Relaxed surfaces of CdNb2O6 (Pbcn)

Miller indices refer to the conventional cell with roughly a = 14.9 Å, b = 5.9 Å, c = 5.2 Å. A slab's termination, or an adsorbate's site, needn't be the most stable one. Unless it was free, the lattice is the bulk crystal's, which may come from another functional.

A (010) slab with H2O added as an adsorbate (8 Cd, 2 H, 16 Nb and 49 O atoms), relaxed in r2SCAN with the first 48 atoms held:
75
Lattice="5.1355 0 0 0 14.8401 0 0 0 25.5028" pbc="T T F"
O 0.205 1.554 6.031
O 2.363 13.286 6.031
O 4.717 6.027 6.314
O 2.986 8.813 6.314
O 2.839 3.622 6.403
O 4.865 11.218 6.403
Cd 1.284 7.42 6.798
Nb 1.376 2.466 7.017
Nb 1.191 12.374 7.017
Cd 3.852 0 7.167
Nb 3.861 4.931 7.439
Nb 3.842 9.909 7.439
O 0.325 3.754 7.944
O 2.243 11.086 7.944
O 2.213 1.168 7.974
O 2.292 5.896 7.999
O 0.275 8.944 7.999
O 0.355 13.672 7.974
O 4.849 5.903 9.067
O 2.854 8.937 9.067
O 4.663 1.356 9.214
O 3.04 13.484 9.214
O 2.938 3.777 9.3
O 4.765 11.063 9.3
Nb 1.296 5.004 9.648
Nb 1.272 9.836 9.648
Cd 1.284 0 9.754
Nb 3.919 2.469 10.401
Cd 3.852 7.42 10.353
Nb 3.785 12.371 10.401
O 0.416 3.681 10.762
O 2.005 6.17 10.808
O 0.563 8.67 10.808
O 2.152 11.159 10.762
O 2.346 1.543 11.001
O 0.222 13.297 11.001
O 4.914 1.543 12.002
O 2.789 13.297 12.002
O 2.983 3.681 12.241
O 4.573 6.17 12.195
O 3.13 8.67 12.195
O 4.72 11.159 12.241
Nb 1.351 2.469 12.602
Cd 1.284 7.42 12.65
Nb 1.217 12.371 12.602
Cd 3.852 0 13.248
Nb 3.864 5.004 13.355
Nb 3.84 9.836 13.355
O 0.398 3.791 13.697
O 2.191 11.076 13.701
O 1.984 1.298 13.786
O 0.416 13.458 13.791
O 2.32 5.956 13.919
O 0.28 8.928 13.935
O 4.923 5.95 14.97
O 2.833 8.959 15
O 2.859 13.655 15.031
O 4.554 1.19 15.086
O 4.775 11.064 15.064
O 3.012 3.83 15.155
Nb 1.406 5.068 15.559
Nb 1.24 9.881 15.559
Cd 1.046 14.666 15.656
Nb 3.654 12.317 15.978
Nb 4.153 2.621 16.156
Cd 3.91 7.449 16.206
O 0.483 3.792 16.63
O 2.203 11.202 16.619
O 2.198 6.189 16.705
O 0.419 8.808 16.722
O 4.762 13.178 17.056
O 0.821 1.164 17.479
O 3.15 2.115 17.514
H 1.723 1.599 17.672
H 0.477 0.729 18.267

A (010) slab with H2O added as an adsorbate (8 Cd, 2 H, 16 Nb and 49 O atoms), relaxed in r2SCAN with the first 48 atoms held:
75
Lattice="5.1355 0 0 0 14.8401 0 0 0 25.5028" pbc="T T F"
O 0.205 1.554 6.031
O 2.363 13.286 6.031
O 4.717 6.027 6.314
O 2.986 8.813 6.314
O 2.839 3.622 6.403
O 4.865 11.218 6.403
Cd 1.284 7.42 6.798
Nb 1.376 2.466 7.017
Nb 1.191 12.374 7.017
Cd 3.852 0 7.167
Nb 3.861 4.931 7.439
Nb 3.842 9.909 7.439
O 0.325 3.754 7.944
O 2.243 11.086 7.944
O 2.213 1.168 7.974
O 2.292 5.896 7.999
O 0.275 8.944 7.999
O 0.355 13.672 7.974
O 4.849 5.903 9.067
O 2.854 8.937 9.067
O 4.663 1.356 9.214
O 3.04 13.484 9.214
O 2.938 3.777 9.3
O 4.765 11.063 9.3
Nb 1.296 5.004 9.648
Nb 1.272 9.836 9.648
Cd 1.284 0 9.754
Nb 3.919 2.469 10.401
Cd 3.852 7.42 10.353
Nb 3.785 12.371 10.401
O 0.416 3.681 10.762
O 2.005 6.17 10.808
O 0.563 8.67 10.808
O 2.152 11.159 10.762
O 2.346 1.543 11.001
O 0.222 13.297 11.001
O 4.914 1.543 12.002
O 2.789 13.297 12.002
O 2.983 3.681 12.241
O 4.573 6.17 12.195
O 3.13 8.67 12.195
O 4.72 11.159 12.241
Nb 1.351 2.469 12.602
Cd 1.284 7.42 12.65
Nb 1.217 12.371 12.602
Cd 3.852 0 13.248
Nb 3.864 5.004 13.355
Nb 3.84 9.836 13.355
O 0.37 3.779 13.709
O 2.173 11.058 13.694
O 2.039 1.328 13.78
O 0.443 13.479 13.784
O 2.307 5.951 13.924
O 0.268 8.914 13.938
O 4.899 5.926 14.999
O 2.82 8.951 15
O 2.921 13.623 14.978
O 2.97 3.824 15.115
O 4.749 11.054 15.074
O 4.685 1.152 15.162
Nb 1.395 5.059 15.555
Nb 1.226 9.874 15.56
Cd 1.044 14.549 15.735
Nb 3.639 12.311 16.005
Nb 4.156 2.644 16.087
Cd 3.889 7.455 16.215
O 0.53 3.702 16.61
O 2.17 11.193 16.62
O 2.194 6.162 16.712
O 0.409 8.794 16.723
O 4.789 13.138 17.067
O 3.343 2.068 17.528
O 2.078 14.683 17.714
H 2.59 0.705 17.8
H 1.452 14.609 18.442

A (010) slab with H2O added as an adsorbate (8 Cd, 2 H, 16 Nb and 49 O atoms), relaxed in r2SCAN with the first 48 atoms held:
75
Lattice="5.1355 0 0 0 14.8401 0 0 0 25.5028" pbc="T T F"
O 0.205 1.554 6.031
O 2.363 13.286 6.031
O 4.717 6.027 6.314
O 2.986 8.813 6.314
O 2.839 3.622 6.403
O 4.865 11.218 6.403
Cd 1.284 7.42 6.798
Nb 1.376 2.466 7.017
Nb 1.191 12.374 7.017
Cd 3.852 0 7.167
Nb 3.861 4.931 7.439
Nb 3.842 9.909 7.439
O 0.325 3.754 7.944
O 2.243 11.086 7.944
O 2.213 1.168 7.974
O 2.292 5.896 7.999
O 0.275 8.944 7.999
O 0.355 13.672 7.974
O 4.849 5.903 9.067
O 2.854 8.937 9.067
O 4.663 1.356 9.214
O 3.04 13.484 9.214
O 2.938 3.777 9.3
O 4.765 11.063 9.3
Nb 1.296 5.004 9.648
Nb 1.272 9.836 9.648
Cd 1.284 0 9.754
Nb 3.919 2.469 10.401
Cd 3.852 7.42 10.353
Nb 3.785 12.371 10.401
O 0.416 3.681 10.762
O 2.005 6.17 10.808
O 0.563 8.67 10.808
O 2.152 11.159 10.762
O 2.346 1.543 11.001
O 0.222 13.297 11.001
O 4.914 1.543 12.002
O 2.789 13.297 12.002
O 2.983 3.681 12.241
O 4.573 6.17 12.195
O 3.13 8.67 12.195
O 4.72 11.159 12.241
Nb 1.351 2.469 12.602
Cd 1.284 7.42 12.65
Nb 1.217 12.371 12.602
Cd 3.852 0 13.248
Nb 3.864 5.004 13.355
Nb 3.84 9.836 13.355
O 0.382 3.783 13.688
O 2.152 11.049 13.676
O 2.089 1.336 13.789
O 0.532 13.543 13.772
O 2.279 5.891 13.937
O 0.27 8.943 13.932
O 4.775 1.219 14.993
O 4.853 5.881 15.012
O 2.825 8.937 14.97
O 3.072 13.612 15.037
O 2.895 3.733 15.101
O 4.764 11.115 15.176
Nb 1.307 4.944 15.568
Nb 1.261 9.921 15.571
Cd 1.296 14.791 15.612
Nb 3.98 2.472 16.031
Cd 3.856 7.452 16.186
Nb 3.796 12.441 16.193
O 0.314 3.614 16.617
O 2.313 11.138 16.601
O 2.156 6.042 16.688
O 0.426 8.796 16.693
O 0.08 13.324 16.943
O 2.921 1.487 17.083
H 1.662 13.324 17.809
O 2.638 13.462 17.87
H 2.823 14.415 17.967

A (010) slab with H2O added as an adsorbate (8 Cd, 2 H, 16 Nb and 49 O atoms), relaxed in r2SCAN with the first 48 atoms held:
75
Lattice="5.1355 0 0 0 14.8401 0 0 0 25.5028" pbc="T T F"
O 0.205 1.554 6.031
O 2.363 13.286 6.031
O 4.717 6.027 6.314
O 2.986 8.813 6.314
O 2.839 3.622 6.403
O 4.865 11.218 6.403
Cd 1.284 7.42 6.798
Nb 1.376 2.466 7.017
Nb 1.191 12.374 7.017
Cd 3.852 0 7.167
Nb 3.861 4.931 7.439
Nb 3.842 9.909 7.439
O 0.325 3.754 7.944
O 2.243 11.086 7.944
O 2.213 1.168 7.974
O 2.292 5.896 7.999
O 0.275 8.944 7.999
O 0.355 13.672 7.974
O 4.849 5.903 9.067
O 2.854 8.937 9.067
O 4.663 1.356 9.214
O 3.04 13.484 9.214
O 2.938 3.777 9.3
O 4.765 11.063 9.3
Nb 1.296 5.004 9.648
Nb 1.272 9.836 9.648
Cd 1.284 0 9.754
Nb 3.919 2.469 10.401
Cd 3.852 7.42 10.353
Nb 3.785 12.371 10.401
O 0.416 3.681 10.762
O 2.005 6.17 10.808
O 0.563 8.67 10.808
O 2.152 11.159 10.762
O 2.346 1.543 11.001
O 0.222 13.297 11.001
O 4.914 1.543 12.002
O 2.789 13.297 12.002
O 2.983 3.681 12.241
O 4.573 6.17 12.195
O 3.13 8.67 12.195
O 4.72 11.159 12.241
Nb 1.351 2.469 12.602
Cd 1.284 7.42 12.65
Nb 1.217 12.371 12.602
Cd 3.852 0 13.248
Nb 3.864 5.004 13.355
Nb 3.84 9.836 13.355
O 0.351 3.768 13.703
O 2.213 11.069 13.695
O 2.104 1.37 13.795
O 0.478 13.488 13.789
O 2.263 5.894 13.942
O 0.301 8.953 13.934
O 4.788 1.165 15.023
O 4.829 5.897 14.992
O 2.875 8.942 15.023
O 2.932 13.684 15.021
O 2.863 3.756 15.062
O 4.828 11.103 15.052
Nb 1.255 4.927 15.539
Nb 1.303 9.931 15.557
Cd 1.27 14.809 15.848
Nb 3.916 2.45 15.964
Nb 3.782 12.391 15.976
Cd 3.838 7.433 16.294
O 0.21 3.633 16.604
O 2.326 11.252 16.595
O 2.025 6.007 16.744
O 0.486 8.869 16.713
O 2.758 1.544 16.968
O 4.949 13.311 16.971
H 0.566 6.49 17.976
O 4.747 6.486 18.179
H 4.511 5.553 18.25

A (010) slab (8 Cd, 16 Nb and 48 O atoms), relaxed in r2SCAN with the first 48 atoms held:
72
Lattice="5.1355 0 0 0 14.8401 0 0 0 25.5028" pbc="T T F"
O 0.205 1.554 6.031
O 2.363 13.286 6.031
O 4.717 6.027 6.314
O 2.986 8.813 6.314
O 2.839 3.622 6.403
O 4.865 11.218 6.403
Cd 1.284 7.42 6.798
Nb 1.376 2.466 7.017
Nb 1.191 12.374 7.017
Cd 3.852 0 7.167
Nb 3.861 4.931 7.439
Nb 3.842 9.909 7.439
O 0.325 3.754 7.944
O 2.243 11.086 7.944
O 2.213 1.168 7.974
O 2.292 5.896 7.999
O 0.275 8.944 7.999
O 0.355 13.672 7.974
O 4.849 5.903 9.067
O 2.854 8.937 9.067
O 4.663 1.356 9.214
O 3.04 13.484 9.214
O 2.938 3.777 9.3
O 4.765 11.063 9.3
Nb 1.296 5.004 9.648
Nb 1.272 9.836 9.648
Cd 1.284 0 9.754
Nb 3.919 2.469 10.401
Cd 3.852 7.42 10.353
Nb 3.785 12.371 10.401
O 0.416 3.681 10.762
O 2.005 6.17 10.808
O 0.563 8.67 10.808
O 2.152 11.159 10.762
O 2.346 1.543 11.001
O 0.222 13.297 11.001
O 4.914 1.543 12.002
O 2.789 13.297 12.002
O 2.983 3.681 12.241
O 4.573 6.17 12.195
O 3.13 8.67 12.195
O 4.72 11.159 12.241
Nb 1.351 2.469 12.602
Cd 1.284 7.42 12.65
Nb 1.217 12.371 12.602
Cd 3.852 0 13.248
Nb 3.864 5.004 13.355
Nb 3.84 9.836 13.355
O 0.373 3.773 13.705
O 2.197 11.081 13.707
O 2.064 1.325 13.772
O 0.435 13.466 13.791
O 2.302 5.941 13.921
O 0.287 8.939 13.932
O 4.894 5.924 14.983
O 2.839 8.953 15.002
O 4.736 1.139 15.107
O 2.932 3.806 15.081
O 4.785 11.072 15.063
O 2.9 13.676 15.078
Nb 1.362 5.01 15.563
Nb 1.255 9.883 15.56
Cd 1.09 14.617 15.723
Nb 3.7 12.323 16.003
Nb 4.075 2.586 16.051
Cd 3.883 7.425 16.217
O 0.419 3.71 16.619
O 2.245 11.196 16.622
O 2.181 6.125 16.699
O 0.415 8.803 16.702
O 4.881 13.182 17.019
O 3.116 1.907 17.319
